Relaxed structures: Im-3m Na(100) on Cmcm NiB(010)

1 cell of Na(100) on 2 of NiB(010), with [010] along [10-1]; the film is strained by +0.0% and −1.7% in the plane and +1.7% along its normal. The learned potential PET-MAD placed the film on the substrate, for up to three pairs of terminations. DFT then relaxed up to 6 Å on each side of the interface, with the rest of the substrate held and the rest of the film rigid, and the same atoms of each slab alone.

The interface (B12Na6Ni12), relaxed in r2SCAN+rVV10:
30
Lattice="2.9079 2.959 0 -2.9079 2.959 0 0 0 34.56" pbc="T T F"
Ni 0.002 0.741 6.612
Ni 0.002 3.7 6.612
B -1.454 2.22 7.023
B 1.454 2.22 7.023
B -1.453 3.7 8.051
B 1.455 3.7 8.051
Ni -0.002 2.22 8.66
Ni -0.002 5.179 8.66
Ni -1.456 3.699 10.147
Ni 1.452 3.699 10.147
B 0 2.219 10.71
B 0 5.178 10.71
B -0.001 0.74 11.705
B -0.001 3.699 11.705
Ni -1.454 2.219 12.289
Ni 1.454 2.219 12.289
Ni -0.005 0.74 13.767
Ni 0.004 3.699 13.767
B -1.454 2.209 14.372
B 1.454 2.229 14.371
B -1.454 3.699 15.363
B 1.454 3.699 15.428
Ni 0 2.219 15.841
Ni -0.001 5.178 15.841
Na -1.454 3.696 17.956
Na 1.453 3.695 19.335
Na -1.456 3.692 21.653
Na 1.451 3.691 23.932
Na -1.466 3.68 26.044
Na 1.444 3.683 28.187

The strained slab of Im-3m Na(100) alone (Na6), relaxed in r2SCAN+rVV10:
6
Lattice="2.9079 2.959 0 -2.9079 2.959 0 0 0 24" pbc="T T F"
Na -1.461 3.686 6.598
Na 1.447 3.687 8.742
Na -1.46 3.687 10.903
Na 1.45 3.688 13.069
Na -1.467 3.677 15.18
Na 1.443 3.681 17.324
